Relaxed crystal structures

HfNb2ON4 (Cmc21), relaxed in r2SCAN:
{"group": "Cmc2_1", "cell": {"a": 3.925, "b": 10.225, "c": 10.522}, "sites": [["Hf", "4a", 0, 0.1968, 0.25], ["Nb", "4a", 0, 0.1377, 0.5556], ["Nb", "4a", 0, 0.1399, 0.9285], ["N", "4a", 0, 0.7745, 0.2537], ["O", "4a", 0, 0.0454, 0.1171], ["N", "4a", 0, 0.042, 0.3872], ["N", "4a", 0, 0.3099, 0.0716], ["N", "4a", 0, 0.3044, 0.4339]]}

ScTaNbO2N3 (Cmc21), relaxed in r2SCAN:
{"group": "Cmc2_1", "cell": {"a": 3.968, "b": 10.054, "c": 10.41}, "sites": [["Sc", "4a", 0, 0.1934, 0.25], ["Nb", "4a", 0, 0.1475, 0.5699], ["Ta", "4a", 0, 0.1452, 0.9312], ["N", "4a", 0, 0.7764, 0.2494], ["O", "4a", 0, 0.041, 0.1101], ["O", "4a", 0, 0.0406, 0.3854], ["N", "4a", 0, 0.3051, 0.0653], ["N", "4a", 0, 0.3068, 0.4328]]}

HfTaNbON4 (Cmc21), relaxed in r2SCAN:
{"group": "Cmc2_1", "cell": {"a": 3.933, "b": 10.205, "c": 10.504}, "sites": [["Hf", "4a", 0, 0.1965, 0.25], ["Ta", "4a", 0, 0.1386, 0.5568], ["Nb", "4a", 0, 0.1397, 0.928], ["N", "4a", 0, 0.7748, 0.2523], ["O", "4a", 0, 0.0442, 0.1178], ["N", "4a", 0, 0.0421, 0.3877], ["N", "4a", 0, 0.3101, 0.0715], ["N", "4a", 0, 0.3046, 0.4343]]}

Zr2NbO2N3 (Cmc21), relaxed in r2SCAN:
{"group": "Cmc2_1", "cell": {"a": 4.034, "b": 10.352, "c": 10.557}, "sites": [["Zr", "4a", 0, 0.1919, 0.25], ["Zr", "4a", 0, 0.1424, 0.5646], ["Nb", "4a", 0, 0.1504, 0.9332], ["N", "4a", 0, 0.7661, 0.2566], ["O", "4a", 0, 0.0467, 0.1133], ["O", "4a", 0, 0.0366, 0.3845], ["N", "4a", 0, 0.2957, 0.069], ["N", "4a", 0, 0.3089, 0.4272]]}

ScHfTa2Nb2O3N7 (Cm), relaxed in r2SCAN:
{"group": "Cm", "cell": {"a": 10.14, "b": 3.948, "c": 10.456, "beta": 90.44}, "sites": [["Hf", "2a", 0.1965, 0, 0.25], ["Sc", "2a", 0.8058, 0, 0.7468], ["Ta", "2a", 0.1433, 0, 0.5587], ["Ta", "2a", 0.8585, 0, 0.0642], ["Nb", "2a", 0.1495, 0, 0.9228], ["Nb", "2a", 0.8644, 0, 0.4331], ["N", "2a", 0.7759, 0, 0.2464], ["N", "2a", 0.2242, 0, 0.7518], ["O", "2a", 0.0438, 0, 0.1147], ["O", "2a", 0.9595, 0, 0.615], ["N", "2a", 0.044, 0, 0.3854], ["O", "2a", 0.9608, 0, 0.8889], ["N", "2a", 0.3101, 0, 0.0664], ["N", "2a", 0.6931, 0, 0.5687], ["N", "2a", 0.3084, 0, 0.4305], ["N", "2a", 0.6984, 0, 0.935]]}

ZrTaNbON4 (Cmc21), relaxed in SCAN:
{"group": "Cmc2_1", "cell": {"a": 3.965, "b": 10.324, "c": 10.319}, "sites": [["Ta", "4a", 0, 0.1945, 0.25], ["Zr", "4a", 0, 0.1402, 0.5597], ["Nb", "4a", 0, 0.1383, 0.9263], ["N", "4a", 0, 0.7495, 0.2543], ["O", "4a", 0, 0.0518, 0.1101], ["N", "4a", 0, 0.0377, 0.3699], ["N", "4a", 0, 0.297, 0.0776], ["N", "4a", 0, 0.3065, 0.4174]]}

ZrNb2ON4 (Cmc21), relaxed in SCAN:
{"group": "Cmc2_1", "cell": {"a": 3.971, "b": 10.333, "c": 10.339}, "sites": [["Nb", "4a", 0, 0.1974, 0.25], ["Zr", "4a", 0, 0.1403, 0.5592], ["Nb", "4a", 0, 0.1363, 0.9261], ["N", "4a", 0, 0.7534, 0.2542], ["O", "4a", 0, 0.0515, 0.1081], ["N", "4a", 0, 0.039, 0.3685], ["N", "4a", 0, 0.2972, 0.0772], ["N", "4a", 0, 0.3078, 0.4186]]}

HfNb2ON4 (Cmc21), relaxed in r2SCAN:
{"group": "Cmc2_1", "cell": {"a": 3.973, "b": 10.278, "c": 10.32}, "sites": [["Nb", "4a", 0, 0.197, 0.25], ["Hf", "4a", 0, 0.1416, 0.5582], ["Nb", "4a", 0, 0.137, 0.9268], ["N", "4a", 0, 0.7558, 0.2527], ["O", "4a", 0, 0.049, 0.1103], ["N", "4a", 0, 0.0414, 0.371], ["N", "4a", 0, 0.2969, 0.0747], ["N", "4a", 0, 0.3092, 0.4189]]}

NbON (I41md), relaxed in SCAN:
{"group": "I4_1md", "cell": {"a": 3.911, "c": 10.292}, "sites": [["Nb", "4a", 0, 0, 0], ["N", "4a", 0, 0, 0.1868], ["O", "4a", 0, 0, 0.7683]]}

Zr3Nb3O3N7 (Cm), relaxed in SCAN:
{"group": "Cm", "cell": {"a": 10.301, "b": 3.974, "c": 10.555, "beta": 91.01}, "sites": [["Zr", "2a", 0.195, 0, 0.25], ["Zr", "2a", 0.8054, 0, 0.7448], ["Nb", "2a", 0.141, 0, 0.5548], ["Zr", "2a", 0.8607, 0, 0.0609], ["Nb", "2a", 0.1497, 0, 0.9289], ["Nb", "2a", 0.8615, 0, 0.4285], ["N", "2a", 0.7735, 0, 0.2555], ["N", "2a", 0.2287, 0, 0.7487], ["O", "2a", 0.0506, 0, 0.1086], ["O", "2a", 0.9594, 0, 0.6155], ["N", "2a", 0.0412, 0, 0.3864], ["O", "2a", 0.9623, 0, 0.8812], ["N", "2a", 0.2966, 0, 0.0657], ["N", "2a", 0.6918, 0, 0.5672], ["N", "2a", 0.3062, 0, 0.4352], ["N", "2a", 0.6927, 0, 0.921]]}

Zr5Ta2Nb5O5N15 (Cm), relaxed in r2SCAN:
{"group": "Cm", "cell": {"a": 10.285, "b": 3.953, "c": 21.124, "beta": 90.44}, "sites": [["Zr", "2a", 0.195, 0, 0.125], ["Zr", "2a", 0.8036, 0, 0.374], ["Zr", "2a", 0.2044, 0, 0.624], ["Zr", "2a", 0.8107, 0, 0.8713], ["Zr", "2a", 0.8629, 0, 0.03], ["Nb", "2a", 0.1526, 0, 0.964], ["Ta", "2a", 0.1387, 0, 0.2777], ["Nb", "2a", 0.8603, 0, 0.2145], ["Nb", "2a", 0.8671, 0, 0.5263], ["Nb", "2a", 0.1425, 0, 0.4637], ["Ta", "2a", 0.1476, 0, 0.7769], ["Nb", "2a", 0.8697, 0, 0.7123], ["O", "2a", 0.0523, 0, 0.0539], ["O", "2a", 0.9658, 0, 0.9401], ["O", "2a", 0.9574, 0, 0.3081], ["O", "2a", 0.0501, 0, 0.5568], ["O", "2a", 0.9664, 0, 0.8071], ["N", "2a", 0.298, 0, 0.0325], ["N", "2a", 0.6963, 0, 0.9597], ["N", "2a", 0.0411, 0, 0.1935], ["N", "2a", 0.6896, 0, 0.2846], ["N", "2a", 0.3047, 0, 0.2181], ["N", "2a", 0.9612, 0, 0.4429], ["N", "2a", 0.315, 0, 0.5336], ["N", "2a", 0.6985, 0, 0.4661], ["N", "2a", 0.05, 0, 0.6924], ["N", "2a", 0.6986, 0, 0.7827], ["N", "2a", 0.3133, 0, 0.7163], ["N", "2a", 0.7749, 0, 0.1276], ["N", "2a", 0.2234, 0, 0.3754], ["N", "2a", 0.7845, 0, 0.6254], ["N", "2a", 0.2325, 0, 0.873]]}
